Relaxed structures from a DFT study of interstitial S inside the layer in free-standing monolayer 2H-WS2

They can include metastable forms and reference structures, such as a clean host or a free molecule. Learned potentials proposed many of the starting structures, and made any amorphous part.

A slab (S73W36), relaxed in HSE06:
109
Lattice="18.9535 0 0 -9.4768 16.4142 0 0 0 19" pbc="T T F"
S 7.898 14.458 7.346
S 7.902 16.335 7.97
S 6.22 12.562 8.349
S 9.583 12.562 8.349
S -7.854 15.532 8.318
S 4.704 15.532 8.319
S 3.187 1.888 8.449
S 0.083 2.037 8.385
S 15.72 2.037 8.385
S -6.275 12.742 8.402
S 3.125 12.742 8.403
S -3.142 12.77 8.449
S -0.007 12.77 8.449
S -4.708 15.524 8.419
S 1.559 15.524 8.42
S 6.33 1.859 8.481
S 9.474 1.859 8.481
S 12.617 1.888 8.45
S 1.604 4.641 8.5
S 4.749 4.594 8.52
S 7.902 4.581 8.527
S 11.054 4.593 8.521
S 14.199 4.641 8.501
S -1.575 4.66 8.477
S -3.157 7.334 8.511
S 0.007 7.334 8.511
S 3.163 7.307 8.524
S 6.321 7.284 8.535
S 9.483 7.284 8.535
S 12.64 7.307 8.524
S -4.724 10.027 8.484
S -1.575 10.042 8.488
S 1.574 10.027 8.484
S 4.716 9.97 8.481
S 7.902 9.956 8.484
S 11.088 9.97 8.48
S -1.575 15.523 8.452
W 7.902 13.544 9.714
W 0.041 0.116 9.805
W 15.763 0.117 9.806
W 3.16 0.017 9.946
W 12.644 0.017 9.947
W -7.904 13.687 9.877
W 4.754 13.686 9.878
W 6.321 0.015 10.01
W 9.483 0.015 10.011
W -1.575 2.8 9.97
W 1.605 2.798 10.023
W 4.747 2.751 10.046
W 11.057 2.751 10.047
W 14.199 2.798 10.024
W 6.301 10.894 10.015
W 9.503 10.894 10.015
W -6.31 10.951 10.017
W -3.155 10.967 10.034
W 0.004 10.967 10.035
W 3.16 10.951 10.018
W -4.735 13.697 9.979
W -1.575 13.698 10.009
W 1.585 13.697 9.979
W 7.902 2.744 10.059
W -3.158 5.515 10.065
W 0.008 5.515 10.065
W 3.168 5.497 10.086
W 6.322 5.475 10.094
W 9.482 5.475 10.094
W 12.636 5.497 10.087
W -4.733 8.232 10.074
W -1.575 8.239 10.069
W 1.583 8.232 10.074
W 4.736 8.204 10.085
W 7.902 8.193 10.088
W 11.067 8.204 10.085
S 7.902 15.464 11.172
S 6.359 12.819 11.428
S 9.445 12.818 11.427
S -7.956 15.523 11.425
S 4.807 15.523 11.426
S -0.009 1.814 11.498
S 15.812 1.813 11.498
S -6.361 12.825 11.508
S 3.211 12.824 11.509
S -4.766 15.516 11.535
S 1.616 15.516 11.535
S 3.151 1.8 11.563
S 6.316 1.813 11.599
S 9.487 1.813 11.6
S 12.653 1.8 11.564
S 4.737 4.55 11.638
S 7.902 4.547 11.645
S -1.575 4.564 11.594
S 1.577 4.576 11.626
S 11.066 4.55 11.639
S 14.226 4.576 11.627
S -3.151 7.329 11.633
S 0.001 7.328 11.633
S 3.153 7.316 11.648
S 12.65 7.317 11.648
S -4.738 10.079 11.603
S -1.575 10.078 11.607
S 1.588 10.079 11.604
S 4.728 10.059 11.608
S 7.902 10.053 11.606
S 11.075 10.059 11.607
S -3.17 12.808 11.566
S 0.019 12.808 11.567
S -1.575 15.516 11.568
S 6.318 7.299 11.654
S 9.486 7.299 11.654

A slab (S73W36, charge -1, net moment 1 μB), relaxed in HSE06:
109
Lattice="18.9535 0 0 -9.4768 16.4142 0 0 0 19" pbc="T T F"
S 15.791 1.821 6.899
S -0.009 1.827 8.924
S 3.156 1.824 8.923
S 6.318 1.824 8.924
S 9.48 1.824 8.923
S 12.644 1.827 8.924
S 15.793 1.823 8.874
S -1.581 4.55 8.924
S 1.58 4.56 8.924
S 4.738 4.56 8.924
S 7.898 4.56 8.924
S 11.056 4.56 8.924
S 14.217 4.55 8.924
S -3.159 7.288 8.924
S -0.002 7.293 8.923
S 3.159 7.295 8.924
S 6.318 7.295 8.925
S 9.477 7.295 8.924
S 12.637 7.292 8.923
S -4.738 10.029 8.923
S -1.58 10.029 8.923
S 1.58 10.031 8.924
S 4.739 10.032 8.924
S 7.897 10.032 8.924
S 11.056 10.031 8.924
S -6.319 12.768 8.923
S -3.159 12.767 8.923
S 0.001 12.768 8.923
S 3.161 12.77 8.923
S 6.318 12.767 8.925
S 9.475 12.77 8.923
S -7.904 15.506 8.924
S -4.74 15.503 8.923
S -1.578 15.503 8.923
S 1.586 15.506 8.924
S 4.746 15.508 8.925
S 7.89 15.508 8.924
W 3.156 0 10.481
W 6.318 0 10.481
W 9.479 0 10.481
W 12.64 0.003 10.483
W 15.794 0.048 10.485
W 18.949 0.003 10.483
W 1.581 2.741 10.482
W 4.737 2.734 10.482
W 7.899 2.734 10.482
W 11.055 2.74 10.483
W 14.257 2.711 10.485
W 17.331 2.711 10.484
W 0.005 5.471 10.482
W 3.159 5.471 10.482
W 6.318 5.471 10.482
W 9.477 5.471 10.482
W 12.631 5.47 10.483
W 15.795 5.466 10.483
W -4.737 8.205 10.481
W -1.581 8.205 10.481
W 1.578 8.207 10.482
W 4.738 8.208 10.482
W 7.898 8.207 10.482
W 11.058 8.207 10.482
W -6.318 10.943 10.481
W -3.159 10.943 10.48
W 0 10.943 10.481
W 3.158 10.945 10.482
W 6.318 10.943 10.482
W 9.477 10.945 10.482
W -7.898 13.681 10.481
W -4.739 13.679 10.48
W -1.579 13.679 10.48
W 1.58 13.681 10.481
W 4.742 13.675 10.483
W 7.894 13.675 10.483
S -0.009 1.827 12.039
S 3.157 1.823 12.04
S 6.318 1.823 12.039
S 9.479 1.823 12.04
S 12.644 1.826 12.04
S -1.581 4.551 12.039
S 1.581 4.56 12.041
S 4.738 4.559 12.039
S 7.897 4.559 12.04
S 11.055 4.56 12.041
S 14.218 4.551 12.04
S -3.159 7.29 12.039
S -0.002 7.294 12.04
S 3.159 7.296 12.039
S 6.318 7.295 12.039
S 9.477 7.295 12.04
S 12.638 7.294 12.04
S -4.738 10.03 12.038
S -1.58 10.03 12.038
S 1.579 10.031 12.039
S 4.738 10.031 12.04
S 7.898 10.031 12.04
S 11.057 10.031 12.039
S -6.318 12.767 12.038
S -3.159 12.767 12.038
S 0 12.767 12.038
S 3.159 12.769 12.04
S 6.318 12.766 12.041
S 9.476 12.769 12.04
S -7.902 15.505 12.039
S -4.739 15.502 12.038
S -1.579 15.502 12.038
S 1.584 15.505 12.039
S 4.744 15.509 12.04
S 7.891 15.509 12.04
S 15.794 1.824 12.101

A slab (S73W36, charge -1, net moment 1 μB), relaxed in HSE06:
109
Lattice="18.9535 0 0 -9.4768 16.4142 0 0 0 19" pbc="T T F"
S 7.972 14.452 7.37
S 7.933 16.346 7.942
S 15.722 2.045 8.347
S 0.079 2.125 8.312
S 6.197 12.543 8.287
S 9.59 12.513 8.314
S -7.895 15.509 8.3
S 4.715 15.534 8.283
S 3.168 1.896 8.417
S 12.619 1.888 8.42
S -1.583 4.692 8.447
S -6.276 12.73 8.367
S 3.12 12.744 8.374
S -3.149 12.772 8.422
S -0.013 12.774 8.42
S -4.725 15.524 8.384
S -1.582 15.525 8.422
S 1.558 15.526 8.388
S 6.319 1.86 8.451
S 9.47 1.859 8.452
S 4.739 4.598 8.493
S 7.895 4.579 8.502
S 11.052 4.59 8.496
S 14.198 4.647 8.473
S 1.602 4.674 8.472
S -3.162 7.347 8.486
S 3.156 7.319 8.499
S 6.312 7.28 8.511
S 9.479 7.276 8.512
S 12.64 7.302 8.502
S 0.001 7.354 8.485
S 7.888 9.938 8.458
S 11.092 9.948 8.457
S -4.727 10.027 8.46
S 1.566 10.036 8.458
S 4.703 9.965 8.452
S -1.581 10.051 8.463
W 7.889 13.445 9.676
W 15.773 0.125 9.763
W 0.058 0.258 9.763
W 11.039 13.632 9.846
W 4.761 13.682 9.84
W 3.141 0.014 9.905
W 12.649 0.014 9.913
W -1.571 2.83 9.934
W -4.748 13.698 9.947
W 1.58 13.702 9.948
W 6.309 0.015 9.976
W 9.48 0.016 9.979
W 7.894 2.74 10.029
W 11.055 2.747 10.017
W 1.585 2.834 9.99
W 4.732 2.752 10.013
W 14.204 2.802 9.99
W -3.165 5.531 10.038
W 0.004 5.539 10.037
W 1.577 8.244 10.05
W -1.581 8.252 10.045
W -6.311 10.949 9.992
W 6.28 10.895 9.98
W 9.502 10.866 9.986
W -3.16 10.971 10.009
W -0.001 10.976 10.009
W 3.154 10.953 9.99
W -1.58 13.701 9.98
W 3.162 5.514 10.061
W 6.314 5.471 10.068
W 9.477 5.468 10.07
W 12.635 5.493 10.062
W -4.736 8.234 10.051
W 4.727 8.206 10.061
W 7.894 8.181 10.064
W 11.066 8.19 10.064
S 7.949 15.446 11.058
S 6.344 12.806 11.409
S 9.447 12.78 11.398
S -7.99 15.52 11.366
S 4.827 15.526 11.384
S 3.132 1.803 11.522
S 12.658 1.797 11.528
S 15.82 1.815 11.457
S -0.016 1.882 11.5
S -6.364 12.82 11.485
S -3.178 12.816 11.535
S 0.015 12.817 11.538
S 3.212 12.832 11.473
S -4.788 15.521 11.497
S -1.584 15.52 11.535
S 1.619 15.519 11.502
S 6.302 1.811 11.564
S 9.483 1.81 11.568
S 4.727 4.548 11.61
S 7.894 4.54 11.617
S 11.064 4.542 11.612
S -1.582 4.585 11.564
S 1.572 4.601 11.601
S 14.228 4.575 11.599
S -3.154 7.338 11.611
S -0.005 7.345 11.61
S 3.146 7.328 11.625
S 6.309 7.294 11.629
S 9.479 7.29 11.63
S 12.65 7.31 11.625
S 7.886 10.041 11.575
S 11.075 10.044 11.583
S -4.741 10.082 11.58
S -1.58 10.089 11.582
S 1.582 10.091 11.579
S 4.72 10.06 11.581

A slab (S73W36, charge -2, net moment 2 μB), relaxed in HSE06:
109
Lattice="18.9535 0 0 -9.4768 16.4142 0 0 0 19" pbc="T T F"
S 15.523 2.471 7.566
S 8.323 14.944 7.565
S 0.216 1.948 7.726
S -1.584 4.834 7.831
S -7.662 15.361 7.831
S 3.272 1.832 7.949
S 1.643 4.653 7.949
S 0.015 7.397 8.029
S 9.565 12.583 8.05
S -4.643 15.464 8.029
S 6.368 1.827 8.081
S 9.468 1.827 8.128
S 12.554 1.79 8.092
S 4.784 4.585 8.071
S 7.912 4.572 8.141
S 14.1 4.727 8.05
S 3.187 7.336 8.081
S 6.336 7.301 8.141
S 12.608 7.34 8.147
S -3.192 7.402 8.059
S -4.73 10.035 8.125
S 4.737 10.021 8.127
S 11.082 9.984 8.147
S -1.578 10.067 8.097
S 1.577 10.053 8.101
S -6.242 12.684 8.059
S -3.127 12.749 8.097
S 3.123 12.743 8.131
S 6.248 12.712 8.092
S -0.003 12.765 8.119
S -1.561 15.489 8.101
S 1.542 15.483 8.131
S 4.658 15.456 8.127
S 11.03 4.581 8.151
S 9.478 7.295 8.176
S 7.904 9.997 8.151
S 17.006 0.698 8.3
W -1.633 2.933 9.191
W -9.332 16.268 9.19
W 1.64 2.77 9.418
W 14.165 2.841 9.497
W -3.16 5.546 9.542
W 0.007 5.519 9.498
W -7.833 13.639 9.542
W 7.963 13.582 9.496
W -6.272 16.396 9.498
W 4.754 2.733 9.596
W 3.164 5.486 9.596
W -1.578 8.235 9.626
W 1.583 8.22 9.634
W -4.714 13.665 9.626
W -3.145 16.41 9.634
W 7.895 2.737 9.682
W 11.041 2.737 9.683
W 6.317 5.471 9.681
W 9.468 5.472 9.723
W 12.606 5.534 9.698
W -4.738 8.234 9.688
W 4.739 8.204 9.682
W 7.894 8.198 9.723
W 11.06 8.209 9.735
W -6.295 10.929 9.688
W -3.149 10.949 9.676
W -0.005 10.943 9.673
W 3.142 10.92 9.682
W 6.312 10.929 9.683
W 9.517 10.886 9.698
W -1.582 13.674 9.673
W 1.549 13.661 9.695
W 4.674 13.652 9.702
W -0.028 16.41 9.682
W 3.104 16.371 9.702
W 6.019 16.242 9.842
S -0.088 1.773 10.726
S 15.84 1.936 10.909
S 8.017 15.486 10.908
S -1.561 4.518 10.991
S -7.924 15.538 10.991
S 3.098 1.811 11.06
S 1.539 4.513 11.06
S 14.251 4.582 11.138
S -0.002 7.258 11.145
S 9.515 12.787 11.138
S -4.772 15.519 11.145
S 6.284 1.817 11.199
S 9.467 1.821 11.245
S 12.688 1.855 11.178
S 4.699 4.536 11.182
S -3.129 7.282 11.188
S 3.136 7.269 11.199
S -1.575 10.018 11.225
S 1.563 10.004 11.228
S 4.731 10.024 11.244
S -6.314 12.799 11.187
S -3.168 12.777 11.225
S -0.023 12.753 11.246
S 6.371 12.796 11.177
S -1.61 15.501 11.228
S 7.873 4.548 11.258
S 11.059 4.551 11.263
S 6.296 7.28 11.258
S 9.469 7.291 11.29
S 12.657 7.318 11.281
S -4.715 10.044 11.253
S 7.892 10.038 11.263
S 11.087 10.038 11.281
S 3.118 12.717 11.253
S 1.516 15.492 11.253
S 4.518 15.375 11.435

A slab (S73W36, charge -1, net moment 3 μB), relaxed in HSE06:
109
Lattice="18.9535 0 0 -9.4768 16.4142 0 0 0 19" pbc="T T F"
S 16.143 0.877 7.426
S 15.16 2.569 7.425
S 12.506 1.828 8.232
S 4.691 15.368 8.231
S 0.055 1.808 8.317
S -1.551 4.587 8.315
S 14.139 4.831 8.265
S 3.156 12.704 8.349
S 8.113 15.274 8.265
S 1.546 15.467 8.301
S 3.197 1.807 8.384
S 6.322 1.817 8.399
S 9.434 1.828 8.351
S 1.609 4.559 8.38
S 4.755 4.555 8.411
S 7.894 4.569 8.412
S 11.025 4.614 8.371
S 0.019 7.31 8.382
S 3.179 7.286 8.41
S 6.335 7.288 8.434
S 9.482 7.311 8.442
S -3.145 7.363 8.377
S 12.616 7.372 8.416
S -4.726 10.049 8.425
S -1.567 10.042 8.402
S 1.591 10.013 8.397
S 4.761 9.999 8.411
S 7.929 10.003 8.442
S 11.079 10.027 8.448
S -6.28 12.743 8.426
S 0 12.746 8.378
S 6.365 12.689 8.37
S 9.55 12.686 8.417
S -3.145 12.758 8.411
S -7.815 15.455 8.379
S -4.707 15.482 8.404
S -1.583 15.488 8.379
W 14.124 2.899 9.655
W 6.432 16.228 9.654
W 3.168 16.405 9.778
W 1.604 2.716 9.921
W 11.038 2.741 9.873
W -1.505 2.761 9.859
W -3.158 5.496 9.868
W 0.01 5.476 9.919
W 12.626 5.526 9.932
W -1.557 8.218 9.95
W 3.171 10.922 9.948
W 4.748 13.636 9.871
W 7.956 13.617 9.932
W -1.557 13.674 9.949
W 1.598 13.672 9.9
W -9.438 16.376 9.87
W 0.017 16.408 9.901
W 4.75 2.725 9.96
W 7.899 2.732 9.95
W 3.169 5.46 9.959
W 6.324 5.46 9.981
W 9.476 5.472 9.972
W -4.725 8.227 9.971
W 1.591 8.197 9.958
W 4.746 8.193 9.98
W 7.905 8.195 10.004
W 11.064 8.221 10.008
W -6.292 10.94 10.003
W -3.134 10.945 9.977
W 0.018 10.938 9.954
W 6.333 10.917 9.971
W 9.507 10.917 10.009
W -7.858 13.654 9.972
W -4.709 13.673 9.978
W -6.282 16.403 9.952
W -3.139 16.407 9.956
S 15.725 1.765 11.062
S 12.705 1.83 11.313
S 4.794 15.537 11.31
S -0.011 1.798 11.439
S -1.592 4.537 11.437
S 14.234 4.542 11.403
S 1.653 15.527 11.412
S 7.908 15.502 11.405
S 3.16 1.815 11.506
S 6.335 1.814 11.516
S 9.513 1.812 11.468
S 1.568 4.537 11.486
S 4.736 4.542 11.527
S 7.908 4.539 11.529
S 11.077 4.533 11.486
S -3.135 7.269 11.486
S 0.007 7.276 11.504
S 3.157 7.278 11.526
S 6.315 7.278 11.549
S 12.659 7.296 11.539
S -4.702 10.03 11.547
S -1.549 10.027 11.523
S 1.594 10.025 11.514
S 4.74 10.026 11.527
S -6.285 12.772 11.548
S -3.119 12.772 11.529
S 0.043 12.779 11.492
S 3.182 12.78 11.466
S 6.319 12.774 11.484
S 9.504 12.76 11.54
S -7.892 15.51 11.488
S -4.711 15.504 11.525
S -1.532 15.506 11.494
S 9.486 7.276 11.557
S 7.899 10.024 11.557
S 11.084 10.03 11.575

A slab (S73W36, charge +2), relaxed in rev-vdW-DF2:
109
Lattice="19.0394 0 0 -9.5197 16.4886 0 0 0 19" pbc="T T F"
S -1.587 4.754 7.839
S -7.783 15.486 7.84
S 4.609 15.486 7.839
S 3.214 1.83 7.923
S 6.361 1.836 7.917
S 9.505 1.836 7.917
S 12.652 1.83 7.923
S 0.095 1.887 7.917
S 15.77 1.888 7.917
S 1.606 4.616 7.923
S 4.772 4.587 7.921
S 7.933 4.585 7.917
S 11.094 4.587 7.922
S 14.26 4.617 7.923
S 3.184 7.339 7.917
S 6.351 7.326 7.917
S 9.516 7.326 7.917
S 12.682 7.339 7.917
S -3.188 7.379 7.918
S 0.015 7.379 7.918
S -4.755 10.079 7.915
S -1.587 10.089 7.915
S 1.582 10.079 7.915
S 4.756 10.062 7.917
S 7.933 10.063 7.922
S 11.11 10.062 7.917
S -6.311 12.787 7.918
S -3.162 12.818 7.915
S -0.011 12.818 7.915
S 3.137 12.786 7.918
S 6.325 12.79 7.923
S 9.542 12.79 7.923
S 7.934 15.462 7.917
S -4.709 15.561 7.918
S -1.587 15.567 7.915
S 1.536 15.56 7.918
W 6.37 0.003 9.498
W 9.496 0.003 9.498
S 17.453 0.916 9.503
W 1.66 2.79 9.5
W 4.785 2.752 9.499
W 7.933 2.756 9.498
W 11.081 2.752 9.498
W 14.206 2.791 9.5
W -1.587 3.105 9.5
W 3.189 5.516 9.498
W 6.354 5.5 9.498
W 9.513 5.5 9.498
W 12.677 5.516 9.499
W -3.177 5.561 9.499
W 0.004 5.561 9.499
W 4.767 8.24 9.498
W 7.933 8.236 9.498
W 11.099 8.24 9.498
W -1.587 8.273 9.498
W 1.601 8.264 9.498
W 14.265 8.264 9.498
W -3.17 10.994 9.498
W -0.003 10.994 9.498
W 3.164 10.97 9.498
W 6.337 10.969 9.498
W 9.529 10.969 9.499
W 12.703 10.97 9.498
W -7.879 13.705 9.5
W -4.735 13.726 9.498
W -1.587 13.737 9.498
W 1.562 13.726 9.498
W 4.706 13.705 9.499
W 7.933 13.656 9.5
W -9.21 16.31 9.501
W 6.038 16.31 9.5
W -6.288 16.46 9.5
W 3.115 16.46 9.499
S 3.215 1.831 11.076
S 6.361 1.836 11.079
S 9.505 1.836 11.079
S 12.651 1.83 11.075
S 0.096 1.889 11.085
S 15.769 1.888 11.085
S 1.606 4.617 11.075
S 4.772 4.588 11.075
S 7.933 4.585 11.078
S 11.094 4.587 11.075
S 14.26 4.617 11.075
S 3.184 7.339 11.079
S 6.351 7.326 11.078
S 9.515 7.326 11.078
S 12.682 7.339 11.079
S -3.188 7.38 11.079
S 0.015 7.38 11.079
S -4.754 10.079 11.081
S -1.587 10.09 11.08
S 1.581 10.079 11.081
S 4.756 10.062 11.079
S 7.933 10.062 11.075
S 11.11 10.062 11.079
S -6.31 12.786 11.079
S -3.162 12.818 11.08
S -0.011 12.818 11.08
S 3.136 12.786 11.079
S 6.324 12.789 11.075
S 9.542 12.789 11.075
S 7.933 15.461 11.085
S -4.708 15.56 11.079
S -1.587 15.567 11.081
S 1.535 15.56 11.079
S -1.587 4.756 11.16
S -7.781 15.485 11.161
S 4.608 15.485 11.16

A slab (S163W81, charge +2), relaxed in r2SCAN+rVV10:
244
Lattice="28.5298 0 0 -14.2649 24.7075 0 0 0 19" pbc="T T F"
S 3.219 1.83 7.939
S 6.372 1.834 7.93
S 9.524 1.834 7.928
S 12.68 1.833 7.927
S 15.835 1.834 7.928
S 18.988 1.834 7.93
S 22.14 1.83 7.939
S 0.096 1.886 7.934
S 25.264 1.886 7.934
S 1.609 4.618 7.939
S 4.777 4.588 7.935
S 7.939 4.583 7.929
S 11.1 4.58 7.927
S 14.26 4.58 7.927
S 17.42 4.583 7.929
S 20.583 4.588 7.935
S 23.75 4.618 7.939
S -1.585 4.755 7.858
S 3.189 7.346 7.93
S 6.354 7.33 7.929
S 9.517 7.325 7.927
S 12.68 7.323 7.926
S 15.843 7.325 7.927
S 19.006 7.33 7.929
S 22.171 7.346 7.93
S -3.19 7.386 7.933
S 0.02 7.386 7.933
S -4.766 10.096 7.928
S -1.585 10.098 7.928
S 1.596 10.096 7.928
S 4.765 10.077 7.928
S 7.931 10.068 7.927
S 11.097 10.065 7.926
S 14.262 10.065 7.926
S 17.428 10.068 7.927
S 20.594 10.077 7.928
S -6.344 12.82 7.926
S -3.171 12.825 7.926
S 0.002 12.825 7.926
S 3.174 12.82 7.926
S 6.343 12.81 7.927
S 9.511 12.804 7.927
S 12.68 12.803 7.927
S 15.848 12.804 7.927
S 19.017 12.81 7.927
S -7.92 15.549 7.926
S 4.75 15.549 7.926
S 7.921 15.542 7.928
S 11.094 15.54 7.929
S 14.266 15.54 7.929
S 17.439 15.542 7.928
S -4.752 15.558 7.926
S -1.585 15.561 7.925
S 1.583 15.558 7.926
S -9.49 18.278 7.928
S -6.328 18.294 7.926
S -3.166 18.3 7.925
S -0.003 18.3 7.925
S 3.159 18.294 7.926
S 6.32 18.278 7.928
S 9.497 18.272 7.93
S 12.68 18.276 7.935
S 15.863 18.272 7.93
S -11.048 20.997 7.933
S -7.897 21.031 7.928
S -4.742 21.041 7.926
S -1.585 21.044 7.926
S 1.572 21.041 7.926
S 4.728 21.031 7.928
S 7.879 20.998 7.933
S 11.07 21.004 7.939
S 14.29 21.004 7.939
S -12.525 23.703 7.858
S 9.356 23.704 7.858
S 12.68 23.682 7.934
S -9.444 23.777 7.933
S -6.309 23.787 7.928
S -3.161 23.791 7.926
S -0.009 23.791 7.926
S 3.139 23.787 7.928
S 6.274 23.777 7.933
W 6.386 0 9.495
W 9.529 0.001 9.492
W 12.68 0.002 9.491
W 15.831 0.001 9.492
W 18.974 0 9.495
S 26.945 0.916 9.511
W 1.664 2.791 9.5
W 4.793 2.751 9.497
W 7.946 2.753 9.494
W 11.102 2.751 9.492
W 14.258 2.751 9.492
W 17.413 2.753 9.494
W 20.566 2.751 9.497
W 23.695 2.791 9.5
W -1.585 3.101 9.502
W 3.194 5.521 9.497
W 6.359 5.502 9.494
W 9.52 5.497 9.492
W 12.68 5.496 9.491
W 15.84 5.497 9.492
W 19 5.502 9.494
W 22.165 5.521 9.497
W -3.176 5.566 9.499
W 0.006 5.566 9.499
W 7.935 8.241 9.492
W 11.098 8.238 9.491
W 14.261 8.238 9.491
W 17.424 8.241 9.492
W -4.778 8.276 9.495
W -1.585 8.282 9.496
W 1.608 8.276 9.495
W 4.772 8.25 9.494
W 20.588 8.251 9.494
W -6.351 10.997 9.492
W -3.174 11.003 9.493
W 0.004 11.003 9.493
W 3.181 10.997 9.492
W 6.348 10.984 9.492
W 9.514 10.978 9.491
W 12.68 10.977 9.491
W 15.845 10.978 9.491
W 19.011 10.984 9.492
W -4.757 13.733 9.491
W -1.585 13.736 9.491
W 1.587 13.733 9.491
W 4.757 13.725 9.491
W 7.926 13.717 9.492
W 11.095 13.714 9.492
W 14.264 13.714 9.492
W 17.433 13.717 9.492
W 20.603 13.725 9.491
W 9.506 16.449 9.494
W 12.68 16.449 9.494
W 15.854 16.449 9.494
W -9.502 16.455 9.492
W -6.335 16.467 9.491
W -3.168 16.473 9.49
W -0.001 16.473 9.49
W 3.165 16.467 9.491
W 6.332 16.455 9.492
W -11.072 19.177 9.495
W -7.908 19.202 9.493
W -4.747 19.212 9.491
W -1.585 19.215 9.49
W 1.577 19.212 9.491
W 4.738 19.202 9.493
W 7.902 19.177 9.495
W 11.08 19.181 9.497
W 14.279 19.181 9.497
W -12.618 21.919 9.499
W -9.47 21.939 9.496
W 6.3 21.939 9.496
W 9.448 21.92 9.499
W 12.68 21.871 9.5
W -6.319 21.955 9.493
W -3.163 21.961 9.491
W -0.007 21.961 9.491
W 3.149 21.955 9.493
W -13.958 24.53 9.502
W 10.788 24.53 9.503
W -11.027 24.675 9.499
W 7.857 24.676 9.499
S 3.223 1.83 11.058
S 6.374 1.834 11.06
S 9.526 1.833 11.057
S 12.68 1.833 11.057
S 15.834 1.833 11.057
S 18.985 1.834 11.061
S 22.137 1.83 11.059
S 0.099 1.888 11.073
S 25.261 1.888 11.073
S 1.611 4.621 11.058
S 4.779 4.589 11.057
S 7.941 4.583 11.058
S 11.1 4.58 11.057
S 14.259 4.58 11.057
S 17.418 4.583 11.058
S 20.58 4.59 11.057
S 23.748 4.621 11.058
S -1.585 4.759 11.142
S 3.19 7.349 11.06
S 6.355 7.331 11.058
S 9.518 7.325 11.057
S 12.68 7.324 11.056
S 15.842 7.325 11.057
S 19.005 7.331 11.058
S 22.169 7.349 11.06
S -3.19 7.39 11.06
S 0.02 7.39 11.06
S -4.766 10.098 11.059
S -1.585 10.101 11.06
S 1.596 10.098 11.059
S 4.766 10.078 11.057
S 7.932 10.068 11.057
S 11.097 10.064 11.056
S 14.262 10.064 11.056
S 17.428 10.068 11.057
S 20.594 10.078 11.057
S -6.343 12.821 11.057
S -3.171 12.827 11.057
S 0.001 12.827 11.057
S 3.173 12.821 11.057
S 6.342 12.81 11.057
S 9.511 12.804 11.057
S 12.68 12.802 11.057
S 15.848 12.804 11.057
S 19.017 12.81 11.057
S -7.918 15.549 11.057
S 4.749 15.549 11.057
S 7.92 15.541 11.057
S 11.093 15.538 11.058
S 14.266 15.538 11.058
S 17.44 15.541 11.057
S -4.752 15.558 11.056
S -1.585 15.562 11.056
S 1.582 15.559 11.056
S -9.488 18.276 11.059
S -6.327 18.293 11.057
S -3.166 18.3 11.056
S -0.004 18.3 11.056
S 3.157 18.293 11.057
S 6.318 18.276 11.059
S 9.496 18.27 11.06
S 12.68 18.273 11.057
S 15.864 18.27 11.06
S -11.045 20.995 11.06
S -7.895 21.03 11.06
S -4.74 21.041 11.057
S -1.585 21.044 11.056
S 1.571 21.041 11.057
S 4.725 21.03 11.06
S 7.876 20.995 11.06
S 11.068 21.001 11.059
S 14.291 21.001 11.058
S -12.521 23.701 11.142
S 9.352 23.701 11.142
S 12.68 23.678 11.073
S -9.44 23.776 11.06
S -6.306 23.786 11.059
S -3.16 23.791 11.057
S -0.01 23.791 11.057
S 3.137 23.786 11.059
S 6.271 23.776 11.06

A slab (S73W36, charge +1, net moment 1 μB), relaxed in rev-vdW-DF2:
109
Lattice="19.0394 0 0 -9.5197 16.4886 0 0 0 19" pbc="T T F"
S 0.297 2.003 7.768
S 15.572 2.003 7.768
S -1.585 4.833 7.838
S 7.935 15.232 7.768
S -7.714 15.447 7.838
S 4.543 15.447 7.838
S 3.287 1.838 7.986
S 12.582 1.837 7.985
S 1.648 4.675 7.986
S 14.221 4.675 7.986
S -3.194 7.413 8.02
S 0.024 7.413 8.02
S -1.585 10.101 8.049
S 6.296 12.725 7.986
S 9.573 12.726 7.986
S -6.283 12.764 8.02
S -3.151 12.813 8.049
S -0.02 12.813 8.049
S 3.113 12.764 8.02
S -4.675 15.55 8.02
S 1.504 15.55 8.02
S 6.382 1.836 8.052
S 9.487 1.836 8.052
S 4.794 4.6 8.055
S 7.935 4.589 8.074
S 11.075 4.6 8.055
S 6.355 7.325 8.074
S 9.514 7.325 8.074
S 3.195 7.356 8.053
S 12.674 7.356 8.052
S 4.748 10.046 8.053
S 7.935 10.039 8.055
S 11.122 10.046 8.053
S -4.75 10.082 8.052
S 1.579 10.082 8.052
S -1.585 15.563 8.052
S 17.454 0.917 8.788
W -1.585 3.068 9.372
W -9.242 16.33 9.372
W 6.072 16.329 9.372
W 1.685 2.804 9.512
W 14.184 2.804 9.512
W -3.172 5.556 9.546
W 0.002 5.556 9.546
W 7.935 13.629 9.512
W -7.881 13.711 9.546
W 4.711 13.711 9.546
W -6.294 16.46 9.546
W 3.123 16.46 9.546
W 6.37 0.001 9.628
W 9.499 0.001 9.628
W 4.795 2.752 9.616
W 7.935 2.754 9.647
W 11.074 2.751 9.615
W 3.194 5.524 9.615
W 12.675 5.524 9.615
W 4.766 8.242 9.647
W 11.103 8.242 9.647
W -4.77 8.264 9.629
W -1.585 8.271 9.612
W 1.6 8.264 9.629
W -6.334 10.973 9.629
W -3.168 10.995 9.636
W -0.002 10.995 9.636
W 3.164 10.973 9.629
W 6.334 10.962 9.616
W 9.535 10.962 9.616
W -4.735 13.728 9.612
W -1.585 13.737 9.636
W 1.565 13.727 9.612
W 6.355 5.501 9.652
W 9.514 5.501 9.652
W 7.935 8.236 9.652
S 0.009 1.837 10.919
S 15.861 1.836 10.918
S 7.935 15.565 10.919
S 3.172 1.821 11.134
S 12.697 1.821 11.134
S -1.585 4.633 11.139
S 1.577 4.584 11.134
S 14.293 4.584 11.134
S 6.339 12.833 11.134
S 9.53 12.833 11.134
S -7.886 15.547 11.139
S 4.715 15.547 11.139
S 6.349 1.829 11.215
S 9.52 1.829 11.215
S 4.756 4.577 11.206
S 7.935 4.581 11.232
S 11.113 4.577 11.206
S -3.173 7.335 11.177
S 0.003 7.335 11.177
S 3.173 7.331 11.215
S 6.348 7.329 11.232
S 9.521 7.329 11.232
S 12.697 7.331 11.215
S -4.754 10.079 11.216
S -1.585 10.077 11.212
S 1.583 10.079 11.216
S 4.758 10.077 11.215
S 7.935 10.083 11.206
S 11.111 10.077 11.215
S -6.34 12.821 11.177
S -3.172 12.825 11.212
S 0.001 12.825 11.212
S 3.17 12.821 11.177
S -4.752 15.571 11.177
S -1.585 15.568 11.216
S 1.582 15.571 11.177
